Relaxed crystal structures

La3Cu3As4 (I-43d), relaxed in r2SCAN:
{"group": "I-43d", "cell": {"a": 9.451}, "sites": [["La", "12a", 0.375, 0, 0.25], ["Cu", "12b", 0.875, 0, 0.25], ["As", "16c", 0.0748, 0.0748, 0.0748]]}

Y3Cu3P4 (R-3m), relaxed in r2SCAN:
{"group": "R-3m", "cell": {"a": 3.979, "c": 39.408}, "sites": [["Y", "3a", 0, 0, 0], ["Y", "6c", 0, 0, 0.4166], ["Cu", "3b", 0, 0, 0.5], ["Cu", "6c", 0, 0, 0.1929], ["P", "6c", 0, 0, 0.2915], ["P", "6c", 0, 0, 0.1266]]}

La3Cu3P4 (R-3m), relaxed in r2SCAN:
{"group": "R-3m", "cell": {"a": 4.132, "c": 41.793}, "sites": [["La", "3a", 0, 0, 0], ["La", "6c", 0, 0, 0.4193], ["Cu", "3b", 0, 0, 0.5], ["Cu", "6c", 0, 0, 0.1894], ["P", "6c", 0, 0, 0.2901], ["P", "6c", 0, 0, 0.1299]]}

La3Cu3P4 (C2/m), no spin, relaxed in r2SCAN:
{"group": "C2/m", "cell": {"a": 7.094, "b": 4.212, "c": 14.175, "beta": 102.44}, "sites": [["La", "2a", 0, 0, 0], ["La", "4i", 0.4391, 0, 0.2586], ["Cu", "2d", 0, 0.5, 0.5], ["Cu", "4i", 0.1616, 0, 0.569], ["P", "4i", 0.1651, 0, 0.3915], ["P", "4i", 0.2798, 0, 0.8702]]}

Ac3Cu3P4 (R-3m), relaxed in r2SCAN:
{"group": "R-3m", "cell": {"a": 4.249, "c": 43.196}, "sites": [["Ac", "3a", 0, 0, 0], ["Ac", "6c", 0, 0, 0.4206], ["Cu", "3b", 0, 0, 0.5], ["Cu", "6c", 0, 0, 0.1875], ["P", "6c", 0, 0, 0.2896], ["P", "6c", 0, 0, 0.1313]]}
